Relaxed structures: RbGaCr2O8

In RbGaCr2O8, one Cr atom in 6 was replaced by V or Nb. All runs used one cell of 36 atoms, in which the atoms and the lattice relaxed.

RbGaCr2O8 (C2/m), relaxed in HSE06:
{"group": "C2/m", "cell": {"a": 8.824, "b": 5.415, "c": 8.129, "beta": 94.16}, "sites": [["Cr", "4i", 0.1328, 0.5, 0.3041], ["Ga", "2c", 0, 0, 0.5], ["O", "4i", 0.1796, 0.5, 0.12], ["O", "4i", 0.2193, 0, 0.5667], ["O", "8j", 0.0304, 0.25, 0.3316], ["Rb", "2a", 0, 0, 0]]}

RbGaCr2O8 (C2/m), relaxed in r2SCAN+rVV10:
{"group": "C2/m", "cell": {"a": 8.389, "b": 5.447, "c": 7.916, "beta": 97.27}, "sites": [["Cr", "4i", 0.1154, 0.5, 0.3045], ["Ga", "2c", 0, 0, 0.5], ["O", "4i", 0.174, 0.5, 0.1203], ["O", "4i", 0.234, 0, 0.543], ["O", "8j", 0.0054, 0.2493, 0.323], ["Rb", "2a", 0, 0, 0]]}

V substituting for Cr in RbGaCr2O8 (C2/m), 1 in 6, spin-polarized, relaxed in HSE06:
36
Lattice="-0.6173 0 8.0993 8.8969 0 0.1806 4.4484 8.16 0.0903" pbc="T T T"
Rb 4.528 2.802 0.136
Rb 8.976 5.358 0.227
O 1.569 2.756 0.982
O 5.938 0 1.069
O 6.017 5.404 1.073
Cr 5.458 0 2.577
Cr 5.481 5.431 2.562
Cr 9.93 2.729 2.652
O 4.549 1.356 2.825
O 9.008 1.373 2.842
O 4.553 4.082 2.792
O 4.56 6.787 2.752
O 9.001 4.078 2.883
O 8.997 6.804 2.916
O 2.255 2.727 3.524
O 6.725 0 3.58
O 6.704 5.433 3.615
Ga -0.29 0 4.011
Ga 4.141 2.744 4.156
Ga 8.589 5.416 4.247
O 1.526 0 4.628
O 6.031 2.739 4.742
O 10.479 5.421 4.832
O 3.719 1.396 5.492
O 3.743 4.102 5.5
O 3.711 6.807 5.462
O 8.159 1.353 5.553
O 8.192 4.058 5.59
O 8.167 6.764 5.582
V 2.805 0 5.658
Cr 2.809 5.45 5.7
Cr 7.257 2.71 5.79
O 6.735 2.694 7.286
O 2.246 0 7.369
O 11.183 5.466 7.376
Rb 8.169 0 8.271

V substituting for Cr in RbGaCr2O8 (C2/m), 1 in 6, spin-polarized, relaxed in PBEsol:
36
Lattice="-0.6764 0 8.0005 8.7522 0 0.1032 4.3761 8.1809 0.0516" pbc="T T T"
Rb 0.081 0 0.012
Rb 4.359 2.719 0.061
Rb 8.735 5.461 0.113
O 1.494 2.721 0.934
O 5.929 0 1.026
O 5.87 5.46 0.985
Cr 5.334 0 2.512
Cr 9.674 2.731 2.534
Cr 5.297 5.45 2.482
O 4.389 1.364 2.695
O 8.726 1.375 2.734
O 4.367 4.072 2.67
O 8.743 4.109 2.722
O 4.35 6.806 2.682
O 8.765 6.817 2.747
O 2.128 2.731 3.53
O 6.521 0 3.631
O 6.504 5.45 3.581
Ga -0.315 0 4.016
Ga 4.041 2.744 4.055
Ga 8.417 5.437 4.107
O 1.511 0 4.48
O 5.97 2.756 4.509
O 10.346 5.425 4.56
O 3.758 1.421 5.413
O 3.721 4.094 5.431
O 8.042 1.355 5.503
O 8.098 4.087 5.483
O 3.666 6.826 5.451
O 8.134 6.76 5.464
V 2.761 0 5.602
Cr 2.75 5.445 5.609
Cr 7.126 2.736 5.66
O 6.503 2.763 7.135
O 2.216 0 7.167
O 10.879 5.418 7.187

V substituting for Cr in RbGaCr2O8 (C2/m), 1 in 6, spin-polarized, relaxed in r2SCAN:
36
Lattice="-0.7462 0 8.0148 8.649 0 0.0183 4.3245 8.1988 0.0091" pbc="T T T"
Rb 4.34 2.75 0.037
Rb 8.665 5.449 0.046
O 5.772 0 0.991
O 1.455 2.747 0.957
O 5.779 5.452 0.966
Cr 5.179 5.461 2.447
Cr 5.189 0 2.477
Cr 9.503 2.737 2.456
O 8.559 1.379 2.63
O 4.242 4.091 2.636
O 8.566 4.108 2.645
O 4.235 6.82 2.62
O 4.252 1.364 2.675
O 8.576 6.835 2.685
O 6.38 0 3.589
O 2.034 2.737 3.564
O 6.358 5.462 3.573
Ga -0.349 0 3.995
Ga 3.953 2.765 4.025
Ga 8.277 5.434 4.034
O 1.494 0 4.4
O 5.88 2.755 4.434
O 10.205 5.444 4.443
O 3.702 1.417 5.392
O 7.96 1.363 5.402
O 3.664 4.105 5.41
O 7.989 4.094 5.419
O 3.636 6.836 5.392
O 8.026 6.781 5.401
V 2.702 0 5.552
Cr 7.037 2.731 5.584
Cr 2.712 5.468 5.575
O 2.119 0 7.117
O 6.418 2.73 7.057
O 10.742 5.469 7.066
Rb -0.734 0 8.009

V substituting for Cr in RbGaCr2O8 (C2/m), 1 in 6, spin-polarized, relaxed in r2SCAN+rVV10:
36
Lattice="-0.8301 0 7.8784 8.4304 0 -0.0936 4.2152 8.2123 -0.0468" pbc="T T T"
Rb 8.461 5.45 -0.063
Rb 4.246 2.763 -0.016
O 5.582 0 0.893
O 1.382 2.756 0.919
O 5.597 5.456 0.873
Cr 9.163 2.744 2.286
Cr 4.948 5.468 2.333
Cr 4.957 0 2.362
O 8.215 1.386 2.434
O 4.019 1.365 2.542
O 4.01 4.098 2.503
O 8.226 4.114 2.457
O 4 6.827 2.48
O 8.235 6.847 2.496
O 6.11 0 3.516
O 6.085 5.468 3.504
O 1.869 2.744 3.55
Ga -0.39 0 3.915
Ga 3.799 2.768 3.906
Ga 8.014 5.445 3.859
O 1.476 0 4.197
O 5.735 2.75 4.212
O 9.951 5.462 4.165
O 7.792 1.364 5.226
O 7.808 4.094 5.25
O 7.826 6.792 5.238
O 3.611 1.421 5.285
O 3.593 4.118 5.296
O 3.577 6.849 5.273
V 2.63 0 5.403
Cr 6.861 2.728 5.395
Cr 2.646 5.484 5.442
O 10.423 5.49 6.806
O 6.208 2.722 6.853
O 1.981 0 6.964
Rb 7.587 0 7.777

Nb substituting for Cr in RbGaCr2O8 (C2/m), 1 in 6, spin-polarized, relaxed in HSE06:
36
Lattice="-0.5921 0 8.0742 8.9824 0 0.2164 4.4912 8.2273 0.1082" pbc="T T T"
Rb 8.729 0 0.216
Rb 4.609 2.929 0.164
Rb 9.1 5.298 0.272
O 5.889 0 1.02
O 1.633 2.796 0.981
O 6.124 5.431 1.089
Cr 5.5 0 2.558
Cr 5.582 5.473 2.577
Cr 10.074 2.754 2.685
O 4.649 6.823 2.745
O 4.654 4.118 2.805
O 4.615 1.357 2.865
O 9.14 1.404 2.853
O 9.145 4.11 2.913
O 9.106 6.871 2.973
O 6.836 0 3.475
O 2.318 2.745 3.52
O 6.809 5.483 3.628
Ga 8.681 0 4.17
Ga 4.221 2.793 4.173
Ga 8.713 5.434 4.281
O 1.469 0 4.609
O 6.121 2.789 4.732
O 10.612 5.438 4.84
O 3.703 6.891 5.438
O 8.194 1.337 5.546
O 3.807 1.51 5.54
O 3.829 4.196 5.479
O 8.32 4.032 5.587
O 8.298 6.717 5.648
Nb 2.828 0 5.747
Cr 2.848 5.508 5.677
Cr 7.339 2.719 5.785
O 6.814 2.718 7.283
O 11.306 5.509 7.391
O 2.159 0 7.588

Nb substituting for Cr in RbGaCr2O8 (C2/m), 1 in 6, spin-polarized, relaxed in PBEsol:
36
Lattice="-0.6517 0 8.0048 8.8253 0 0.1368 4.4127 8.2596 0.0684" pbc="T T T"
Rb 0.055 0 0.029
Rb 4.408 2.829 0.104
Rb 8.821 5.431 0.172
O 1.524 2.757 0.94
O 5.926 0 1.014
O 5.937 5.503 1.009
Cr 5.368 0 2.515
Cr 5.375 5.503 2.509
Cr 9.788 2.757 2.578
O 4.438 1.369 2.736
O 4.448 4.117 2.697
O 4.414 6.85 2.701
O 8.827 1.409 2.77
O 8.861 4.143 2.765
O 8.851 6.891 2.804
O 2.184 2.751 3.527
O 6.594 0 3.597
O 6.597 5.509 3.595
Ga 8.478 0 4.125
Ga 4.118 2.795 4.079
Ga 8.531 5.464 4.147
O 1.439 0 4.488
O 6.061 2.809 4.491
O 10.474 5.451 4.559
O 3.811 4.2 5.417
O 8.059 1.341 5.532
O 3.844 1.551 5.473
O 8.224 4.06 5.485
O 8.256 6.709 5.541
O 3.647 6.919 5.463
Cr 2.78 5.504 5.595
Nb 2.811 0 5.674
Cr 7.193 2.755 5.663
O 6.552 2.825 7.13
O 10.964 5.435 7.199
O 2.224 0 7.375

Nb substituting for Cr in RbGaCr2O8 (C2/m), 1 in 6, spin-polarized, relaxed in r2SCAN:
36
Lattice="-0.7127 0 7.9847 8.7128 0 0.0601 4.3564 8.2737 0.03" pbc="T T T"
Rb 4.454 2.91 0.089
Rb 8.811 5.364 0.119
O 5.682 0 0.927
O 1.533 2.815 0.957
O 5.89 5.459 0.987
Cr 5.196 0 2.453
Cr 9.63 2.772 2.493
Cr 5.273 5.502 2.463
O 8.675 1.414 2.623
O 4.318 6.86 2.593
O 4.289 1.37 2.719
O 4.334 4.133 2.662
O 8.69 4.141 2.692
O 8.646 6.904 2.749
O 6.467 0 3.48
O 2.092 2.762 3.566
O 6.449 5.512 3.596
Ga 8.357 0 3.965
Ga 4.025 2.808 4.057
Ga 8.381 5.466 4.087
O 1.472 0 4.338
O 5.958 2.786 4.436
O 10.315 5.488 4.466
O 8.014 1.341 5.381
O 8.105 4.064 5.42
O 3.749 4.21 5.39
O 3.657 6.933 5.351
O 3.735 1.528 5.457
Cr 2.766 5.545 5.547
O 8.092 6.745 5.487
Nb 2.731 0 5.608
Cr 7.122 2.729 5.577
O 6.514 2.727 7.058
O 10.87 5.547 7.089
O 1.986 0 7.382
Rb 7.782 0 8.028

Nb substituting for Cr in RbGaCr2O8 (C2/m), 1 in 6, spin-polarized, relaxed in r2SCAN+rVV10:
36
Lattice="-0.8172 0 7.8588 8.4698 0 -0.0773 4.2349 8.2814 -0.0387" pbc="T T T"
Rb 4.34 2.893 0.022
Rb 8.575 5.388 -0.017
O 5.498 0 0.829
O 1.434 2.81 0.923
O 5.669 5.471 0.884
Cr 4.941 0 2.331
Cr 9.241 2.773 2.3
Cr 5.006 5.508 2.339
O 8.274 1.422 2.41
O 4.039 6.859 2.449
O 4.072 4.135 2.518
O 8.307 4.147 2.479
O 8.265 6.91 2.526
O 4.03 1.371 2.565
O 6.151 0 3.432
O 6.14 5.517 3.515
O 1.905 2.764 3.554
Ga 8.06 0 3.761
Ga 3.851 2.804 3.925
Ga 8.086 5.477 3.886
O 1.445 0 4.114
O 5.795 2.776 4.192
O 10.03 5.506 4.154
O 7.83 1.347 5.2
O 7.896 4.073 5.235
O 3.595 6.934 5.239
O 3.638 1.523 5.337
O 3.661 4.208 5.274
O 7.872 6.759 5.299
Cr 6.923 2.73 5.372
Cr 2.688 5.551 5.411
Nb 2.623 0 5.461
O 6.271 2.729 6.834
O 10.506 5.552 6.795
O 1.822 0 7.213
Rb 7.437 0 7.756
